Relaxed crystal structures

Ca2YRuO6 (P21), relaxed in r2SCAN:
{"group": "P2_1", "cell": {"a": 5.458, "b": 5.802, "c": 7.977, "beta": 89.77}, "sites": [["Ca", "2a", 0.734, 0.056, -0.0064], ["Ca", "2a", 0.7525, 0.4955, 0.7579], ["Y", "2a", 0.7704, 0.9297, 0.5068], ["Ru", "2a", 0.2577, -0.0011, 0.7476], ["O", "2a", 0.1359, 0.9378, 0.9698], ["O", "2a", 0.3831, 0.0604, 0.5146], ["O", "2a", 0.4124, 0.2838, 0.8157], ["O", "2a", 0.0816, 0.7166, 0.6663], ["O", "2a", 0.9669, 0.1786, 0.6825], ["O", "2a", 0.5558, 0.8323, 0.7883]]}

Sr2LaRuO6 (P21), relaxed in r2SCAN:
{"group": "P2_1", "cell": {"a": 5.756, "b": 6.054, "c": 8.35, "beta": 90.33}, "sites": [["Sr", "2a", 0.7307, 0.05, -0.0041], ["Sr", "2a", 0.7555, 0.496, 0.7609], ["La", "2a", 0.7641, 0.9388, 0.5038], ["Ru", "2a", 0.2542, -0.0026, 0.7455], ["O", "2a", 0.1451, 0.9463, 0.9599], ["O", "2a", 0.3649, 0.0482, 0.5202], ["O", "2a", 0.4122, 0.2701, 0.8062], ["O", "2a", 0.0811, 0.7278, 0.6714], ["O", "2a", 0.9763, 0.1733, 0.6878], ["O", "2a", 0.5334, 0.8281, 0.7855]]}

Ca2YRuO6 (P1), relaxed in r2SCAN:
{"group": "P1", "cell": {"a": 5.502, "b": 5.781, "c": 7.966, "alpha": 90.64, "beta": 90.28, "gamma": 89.98}, "sites": [["Ca", "1a", 0.735, 0.056, 0], ["Ca", "1a", 0.2721, 0.5627, 0.0053], ["Ca", "1a", 0.2403, 0.4371, 0.4802], ["Ca", "1a", 0.2547, 0.0024, 0.2384], ["Y", "1a", 0.7775, 0.9332, 0.4852], ["Y", "1a", 0.7563, 0.4945, 0.7456], ["Ru", "1a", 0.2578, -0.0004, 0.7412], ["Ru", "1a", 0.7527, 0.4986, 0.2431], ["O", "1a", 0.1374, 0.9491, 0.9635], ["O", "1a", 0.3904, 0.0479, 0.5133], ["O", "1a", 0.4288, 0.2829, 0.8114], ["O", "1a", 0.067, 0.7252, 0.6635], ["O", "1a", 0.9674, 0.1809, 0.6743], ["O", "1a", 0.5433, 0.8151, 0.7951], ["O", "1a", 0.8672, 0.4491, 0.0119], ["O", "1a", 0.6441, 0.5538, 0.4786], ["O", "1a", 0.5881, 0.785, 0.1867], ["O", "1a", 0.9177, 0.2096, 0.3095], ["O", "1a", 0.0367, 0.6845, 0.2998], ["O", "1a", 0.4634, 0.3263, 0.1933]]}

Sr2YRuO6 (P1), relaxed in r2SCAN:
{"group": "P1", "cell": {"a": 5.734, "b": 5.883, "c": 8.175, "alpha": 90.77, "beta": 90.51, "gamma": 89.84}, "sites": [["Sr", "1a", 0.738, 0.046, 0], ["Sr", "1a", 0.2683, 0.5549, -0.0012], ["Sr", "1a", 0.2503, 0.4521, 0.4949], ["Sr", "1a", 0.2534, 0.0079, 0.2456], ["Y", "1a", 0.7769, 0.9333, 0.4883], ["Y", "1a", 0.7573, 0.4932, 0.7472], ["Ru", "1a", 0.2603, -0.0004, 0.7405], ["Ru", "1a", 0.7521, 0.5021, 0.2515], ["O", "1a", 0.159, 0.9748, 0.9606], ["O", "1a", 0.3978, 0.0277, 0.5228], ["O", "1a", 0.4441, 0.2737, 0.7978], ["O", "1a", 0.0493, 0.7392, 0.6792], ["O", "1a", 0.9791, 0.1869, 0.6779], ["O", "1a", 0.523, 0.796, 0.7921], ["O", "1a", 0.8423, 0.4686, 0.0163], ["O", "1a", 0.6678, 0.5545, 0.4865], ["O", "1a", 0.5955, 0.7866, 0.2097], ["O", "1a", 0.9017, 0.2113, 0.3135], ["O", "1a", 0.025, 0.6854, 0.3043], ["O", "1a", 0.4698, 0.341, 0.2069]]}

Ba2LaRuO6 (P1), relaxed in r2SCAN:
{"group": "P1", "cell": {"a": 6.121, "b": 6.035, "c": 8.584, "alpha": 91.78, "beta": 90.36, "gamma": 89.87}, "sites": [["Ba", "1a", 0.74, 0.04, 0], ["Ba", "1a", 0.2572, 0.5394, -0.0088], ["Ba", "1a", 0.2585, 0.5025, 0.4986], ["Ba", "1a", 0.246, 0.0273, 0.2426], ["La", "1a", 0.7608, 0.9633, 0.484], ["La", "1a", 0.7576, 0.5088, 0.7481], ["Ru", "1a", 0.2566, 0.0154, 0.7377], ["Ru", "1a", 0.749, 0.52, 0.252], ["O", "1a", 0.1709, 1.0165, 0.9516], ["O", "1a", 0.3753, 0.0126, 0.5251], ["O", "1a", 0.4653, 0.2582, 0.7849], ["O", "1a", 0.0305, 0.7831, 0.6874], ["O", "1a", 1.0176, 0.2259, 0.6844], ["O", "1a", 0.4844, 0.7909, 0.7829], ["O", "1a", 0.8183, 0.5, 0.0252], ["O", "1a", 0.6864, 0.5591, 0.481], ["O", "1a", 0.5981, 0.8029, 0.2289], ["O", "1a", 0.8888, 0.2355, 0.299], ["O", "1a", 0.0102, 0.6955, 0.2955], ["O", "1a", 0.4789, 0.3663, 0.2121]]}

Ca2ScRuO6 (P1), relaxed in r2SCAN:
{"group": "P1", "cell": {"a": 5.412, "b": 5.65, "c": 7.803, "alpha": 90, "beta": 90.13, "gamma": 89.58}, "sites": [["Ca", "1a", 0.735, 0.054, 0], ["Ca", "1a", 0.2723, 0.5595, 0.0026], ["Ca", "1a", 0.2463, 0.4348, 0.4958], ["Ca", "1a", 0.2547, -0.0019, 0.251], ["Sc", "1a", 0.7825, 0.9275, 0.4971], ["Sc", "1a", 0.7557, 0.4929, 0.7485], ["Ru", "1a", 0.2612, -0.0043, 0.7455], ["Ru", "1a", 0.7506, 0.4963, 0.2515], ["O", "1a", 0.1447, 0.9588, 0.9724], ["O", "1a", 0.4169, 0.0355, 0.5196], ["O", "1a", 0.4423, 0.2855, 0.8056], ["O", "1a", 0.0521, 0.7221, 0.6754], ["O", "1a", 0.9599, 0.1819, 0.6775], ["O", "1a", 0.5424, 0.7938, 0.8037], ["O", "1a", 0.8596, 0.451, 0.008], ["O", "1a", 0.6503, 0.5641, 0.4943], ["O", "1a", 0.588, 0.7829, 0.1903], ["O", "1a", 0.9034, 0.1904, 0.3255], ["O", "1a", 0.0364, 0.6803, 0.312], ["O", "1a", 0.4548, 0.3284, 0.2029]]}

Ca2LuRuO6 (P1), relaxed in r2SCAN:
{"group": "P1", "cell": {"a": 5.474, "b": 5.735, "c": 7.91, "alpha": 90.48, "beta": 90.33, "gamma": 89.84}, "sites": [["Ca", "1a", 0.735, 0.056, 0], ["Ca", "1a", 0.2726, 0.5633, 0.0018], ["Ca", "1a", 0.2419, 0.4365, 0.4844], ["Ca", "1a", 0.2551, 0.002, 0.2413], ["Lu", "1a", 0.7808, 0.931, 0.4867], ["Lu", "1a", 0.7563, 0.4932, 0.7449], ["Ru", "1a", 0.2591, -0.0015, 0.7415], ["Ru", "1a", 0.7516, 0.4988, 0.2447], ["O", "1a", 0.1394, 0.954, 0.9654], ["O", "1a", 0.3994, 0.0433, 0.5144], ["O", "1a", 0.4334, 0.2844, 0.8079], ["O", "1a", 0.061, 0.7239, 0.667], ["O", "1a", 0.9646, 0.1814, 0.6726], ["O", "1a", 0.5417, 0.8072, 0.7985], ["O", "1a", 0.8647, 0.4518, 0.0096], ["O", "1a", 0.6448, 0.5566, 0.4827], ["O", "1a", 0.5886, 0.7867, 0.1885], ["O", "1a", 0.9129, 0.2043, 0.3123], ["O", "1a", 0.0353, 0.6856, 0.3045], ["O", "1a", 0.4603, 0.3285, 0.1944]]}

Mg2ScRuO6 (P1), relaxed in r2SCAN:
{"group": "P1", "cell": {"a": 7.567, "b": 5.163, "c": 5.513, "alpha": 90.14, "beta": 85, "gamma": 89.98}, "sites": [["Mg", "1a", 0.142, 0, 0.284], ["Mg", "1a", 0.6569, -0.0005, 0.2906], ["Mg", "1a", 0.1471, 0.4995, 0.7873], ["Mg", "1a", 0.8665, -0.002, 0.7072], ["Sc", "1a", 0.6529, 0.5001, 0.7733], ["Sc", "1a", 0.3578, 0.4998, 0.2099], ["Ru", "1a", 0.3468, -0.0013, 0.6891], ["Ru", "1a", 0.8558, 0.4994, 0.1869], ["O", "1a", 0.2616, 0.294, 0.5044], ["O", "1a", 0.4083, 0.8479, 0.3604], ["O", "1a", 0.1137, 0.8554, 0.6509], ["O", "1a", 0.2672, 0.1843, 0.9836], ["O", "1a", 0.5904, 0.1328, 0.661], ["O", "1a", 0.4042, 0.6725, 0.8476], ["O", "1a", 0.7637, 0.7919, -0.0008], ["O", "1a", 0.9038, 0.3464, 0.8585], ["O", "1a", 0.6104, 0.3584, 0.1546], ["O", "1a", 0.7739, 0.692, 0.4797], ["O", "1a", 0.0931, 0.6358, 0.1575], ["O", "1a", 0.9043, 0.1829, 0.3483]]}

LuMg2RuO6 (P1), relaxed in r2SCAN:
{"group": "P1", "cell": {"a": 7.698, "b": 5.245, "c": 5.586, "alpha": 90.26, "beta": 85.55, "gamma": 90.13}, "sites": [["Mg", "1a", 0.64, 0.5, 0.782], ["Mg", "1a", 0.6469, -0.0021, 0.3007], ["Mg", "1a", 0.119, 0.0067, 0.2908], ["Mg", "1a", 0.8344, -0.0035, 0.7208], ["Lu", "1a", 0.1126, 0.5037, 0.7785], ["Lu", "1a", 0.3537, 0.5077, 0.2063], ["Ru", "1a", 0.3399, 0.0041, 0.6899], ["Ru", "1a", 0.8293, 0.4999, 0.2033], ["O", "1a", 0.2495, 0.2903, 0.5008], ["O", "1a", 0.395, 0.8649, 0.3674], ["O", "1a", 0.0927, 0.8801, 0.6501], ["O", "1a", 0.2488, 0.1832, 0.9832], ["O", "1a", 0.5701, 0.1378, 0.6719], ["O", "1a", 0.3903, 0.6783, 0.8377], ["O", "1a", 0.7442, 0.7844, 0.0128], ["O", "1a", 0.8718, 0.3345, 0.8773], ["O", "1a", 0.6015, 0.3471, 0.17], ["O", "1a", 0.7563, 0.6893, 0.4919], ["O", "1a", 0.0718, 0.6396, 0.167], ["O", "1a", 0.8874, 0.1896, 0.364]]}
